Relaxed point defects in MgCd2Te3 (Cc)

Each is one defect in a periodic cell, named by the atoms that it adds and removes. Nearby atoms may have rearranged, and its site needn't be the most stable one. Unless it was free, the lattice is the bulk crystal's, which may come from another functional.

One interstitial Cd atom (Cd33Mg16Te48), relaxed in r2SCAN+rVV10:
97
Lattice="-15.8919 0 -0.0008 -7.946 13.7657 -0.0004 5.3015 0 -14.9964" pbc="T T T"
Mg -10.57 1.149 -14.963
Mg -2.666 1.148 -14.964
Cd -6.61 3.465 -14.986
Cd -10.579 5.739 -14.989
Cd -2.64 5.753 -14.965
Cd -2.64 10.344 -14.986
Cd -14.547 12.615 -14.988
Cd 1.334 3.469 -14.933
Cd -6.599 12.604 -14.928
Te -7.949 1.156 -14.061
Te -0.031 1.154 -14.059
Te -11.881 3.415 -14.055
Te -3.947 3.432 -14.055
Te -11.941 8.035 -14.079
Te -4.003 8.052 -14.064
Te -15.865 10.297 -14.065
Te -7.92 5.778 -14.029
Te 0.018 5.79 -14.017
Te -7.932 10.285 -14.049
Te -11.892 12.641 -14.025
Te -3.93 12.662 -14.014
Mg -7.946 5.747 -11.253
Cd -11.903 8.026 -11.254
Mg -11.918 12.62 -11.256
Cd -7.934 1.152 -11.237
Cd -0.002 1.154 -11.228
Cd -11.926 3.435 -11.234
Cd -3.969 3.445 -11.237
Mg -0.002 5.76 -11.246
Cd -3.964 8.043 -11.24
Cd -15.889 10.316 -11.24
Cd -7.95 10.308 -11.232
Mg -3.989 12.629 -11.247
Te -17.26 12.62 -10.358
Te -5.266 1.121 -10.287
Te 2.66 1.121 -10.277
Te -9.254 3.474 -10.34
Te -1.3 3.491 -10.328
Te -13.275 5.737 -10.319
Te -5.324 5.745 -10.336
Te -9.253 7.995 -10.274
Te -1.309 8.009 -10.273
Te -13.211 10.345 -10.347
Te -5.282 10.358 -10.31
Te -9.302 12.611 -10.328
Mg -13.26 1.147 -7.503
Mg -5.315 1.122 -7.521
Cd -9.327 3.477 -7.52
Cd -1.29 3.492 -7.512
Cd -13.24 5.744 -7.493
Cd -5.293 5.779 -7.517
Mg -17.223 8.027 -7.5
Mg -9.279 8.036 -7.501
Cd -13.245 10.283 -7.531
Cd -5.306 10.331 -7.489
Cd -17.279 12.592 -7.536
Cd -9.233 12.596 -7.508
Te -10.639 1.153 -6.577
Te -2.585 1.163 -6.601
Te -14.533 3.425 -6.563
Te -6.653 3.493 -6.619
Te -14.61 8.018 -6.566
Te -6.666 8.047 -6.565
Te -18.546 10.275 -6.561
Te -10.587 10.303 -6.56
Te -14.616 12.552 -6.621
Te -10.591 5.793 -6.529
Te -2.64 5.772 -6.527
Te -6.588 12.65 -6.527
Cd -5.241 1.182 -4.665
Mg -10.608 5.766 -3.761
Mg -14.569 12.635 -3.781
Mg -6.594 12.606 -3.759
Cd -2.487 1.143 -3.672
Cd -10.646 1.157 -3.744
Cd -14.539 3.478 -3.747
Cd -6.7 3.513 -3.715
Mg -2.633 5.773 -3.749
Cd -14.56 8.041 -3.747
Cd -6.595 8.06 -3.749
Cd -18.527 10.309 -3.744
Cd -10.565 10.283 -3.731
Te -11.887 3.506 -2.811
Te -3.921 3.529 -2.763
Te -15.916 5.747 -2.817
Te -7.998 5.798 -2.797
Te -11.912 7.999 -2.777
Te -3.949 8.008 -2.777
Te -15.856 10.369 -2.825
Te -7.904 10.364 -2.811
Te -19.886 12.595 -2.817
Te -11.887 12.557 -2.752
Te -8.027 1.133 -2.727
Te 0.13 1.129 -2.744
Mg -19.863 8.031 -0.005
Mg -11.921 8.033 -0.003
Cd -15.888 10.335 -0.002

One interstitial Cd atom (Cd33Mg16Te48, charge +1, atomic moments summing to 0.6 μB), relaxed in r2SCAN+rVV10:
97
Lattice="-15.8919 0 -0.0008 -7.946 13.7657 -0.0004 5.3015 0 -14.9964" pbc="T T T"
Mg -2.641 1.144 -14.979
Cd -6.608 3.469 -14.985
Cd -10.573 5.737 -14.978
Mg -14.563 8.031 -14.99
Mg -6.619 8.03 -14.989
Cd -10.588 10.312 -14.956
Cd -2.633 10.341 -14.975
Cd -14.548 12.608 -14.984
Mg -10.57 1.147 -14.949
Cd 1.332 3.458 -14.931
Cd -2.638 5.766 -14.938
Cd -6.605 12.616 -14.938
Te -7.947 1.156 -14.077
Te -0.025 1.153 -14.062
Te -11.885 3.416 -14.059
Te -3.936 3.426 -14.086
Te -11.948 8.021 -14.052
Te -15.863 10.298 -14.062
Te -7.922 10.296 -14.053
Te -11.883 12.643 -14.05
Te -7.916 5.773 -14.029
Te 0.025 5.777 -14.021
Te -4.005 8.057 -14.047
Te -3.939 12.656 -14.025
Cd -7.96 1.152 -11.259
Cd -3.949 3.463 -11.266
Mg -7.943 5.752 -11.255
Mg -11.898 12.603 -11.28
Cd 0.015 1.153 -11.234
Cd -11.919 3.435 -11.231
Mg 0.004 5.747 -11.241
Cd -11.905 8.028 -11.23
Cd -3.96 8.042 -11.224
Cd -15.886 10.312 -11.242
Cd -7.938 10.317 -11.227
Mg -3.974 12.628 -11.246
Te -5.266 1.119 -10.377
Te 2.672 1.119 -10.286
Te -9.24 3.478 -10.327
Te -1.3 3.471 -10.318
Te -13.271 5.733 -10.32
Te -5.323 5.732 -10.326
Te -9.246 8.004 -10.283
Te -1.3 8.001 -10.282
Te -13.217 10.359 -10.328
Te -5.272 10.362 -10.314
Te -17.239 12.617 -10.332
Te -9.296 12.624 -10.32
Mg -5.3 1.14 -7.662
Mg -13.242 1.146 -7.517
Cd -9.307 3.463 -7.513
Cd -1.301 3.49 -7.505
Cd -13.233 5.74 -7.503
Cd -5.272 5.771 -7.511
Mg -17.213 8.027 -7.511
Mg -9.268 8.034 -7.512
Cd -13.228 10.306 -7.516
Cd -5.293 10.338 -7.5
Cd -17.243 12.61 -7.515
Cd -9.241 12.593 -7.505
Te -10.623 1.153 -6.58
Te -2.655 1.159 -6.568
Te -14.538 3.414 -6.574
Te -6.607 3.432 -6.579
Te -14.597 8.032 -6.572
Te -6.652 8.041 -6.572
Te -18.52 10.289 -6.568
Te -10.575 10.299 -6.568
Te -14.553 12.639 -6.552
Te -10.574 5.783 -6.537
Te -2.628 5.776 -6.53
Te -6.593 12.659 -6.538
Cd -5.235 1.192 -4.665
Cd -10.62 1.153 -3.764
Cd -14.513 3.48 -3.764
Mg -10.625 5.777 -3.771
Mg -2.635 5.765 -3.764
Cd -14.558 7.999 -3.757
Cd -6.598 8.085 -3.76
Cd -18.561 10.292 -3.755
Cd -10.569 10.291 -3.754
Mg -6.573 12.597 -3.774
Cd -6.729 3.594 -3.677
Mg -14.627 12.51 -3.717
Cd -2.42 1.152 -3.645
Te -7.942 1.121 -2.781
Te -11.862 3.494 -2.814
Te -3.947 3.486 -2.792
Te -15.923 5.715 -2.811
Te -8.021 5.839 -2.781
Te -11.915 8.02 -2.772
Te -3.964 7.986 -2.771
Te -15.902 10.29 -2.791
Te -7.919 10.383 -2.804
Te -19.866 12.604 -2.816
Te -11.927 12.612 -2.8
Te 0.171 1.124 -2.734
